Relaxed structures from a DFT study of gaseous Ti(OMe)2; name: dimethoxotitanium

They can include metastable forms and fragments. An ion may have rearranged or come apart. Learned potentials proposed many of the starting structures.

The neutral form of Ti(OMe)2 (2 C, 6 H, 2 O and 1 Ti atoms, triplet), relaxed in ωB97X-D3(BJ):
11
pbc="F F F"
Ti 0.253 0.182 -0.37
C 0.246 -2.922 -1.187
O 0.296 -1.557 -0.906
H -0.647 -3.164 -1.776
H 1.128 -3.23 -1.761
H 0.218 -3.51 -0.262
C -0.309 2.877 1.279
O -0.022 1.757 0.5
H -0.375 2.608 2.34
H -1.264 3.324 0.978
H 0.475 3.635 1.166

The cation of Ti(OMe)2 (2 C, 6 H, 2 O and 1 Ti atoms, charge +1, doublet), relaxed in ωB97X-D3(BJ):
11
pbc="F F F"
Ti 0.625 0.451 -0.93
C 0.163 -2.676 -0.983
O 0.43 -1.277 -1.056
H -0.498 -2.95 -1.806
H 1.106 -3.217 -1.066
H -0.314 -2.901 -0.029
C -0.328 2.557 1.228
O 0.152 1.692 0.201
H -0.754 1.957 2.032
H -1.09 3.213 0.806
H 0.507 3.149 1.604

The anion of Ti(OMe)2 (2 C, 6 H, 2 O and 1 Ti atoms, charge -1, doublet), relaxed in ωB97X-D3(BJ):
11
pbc="F F F"
Ti 0.043 0.041 -0.064
C 1.587 1.724 2.209
O 0.939 1.014 1.225
H 2.508 2.194 1.828
H 1.875 1.075 3.053
H 0.952 2.527 2.615
C -1.598 -1.733 -2.194
O -0.886 -0.965 -1.302
H -2.647 -1.85 -1.88
H -1.169 -2.744 -2.29
H -1.605 -1.283 -3.2
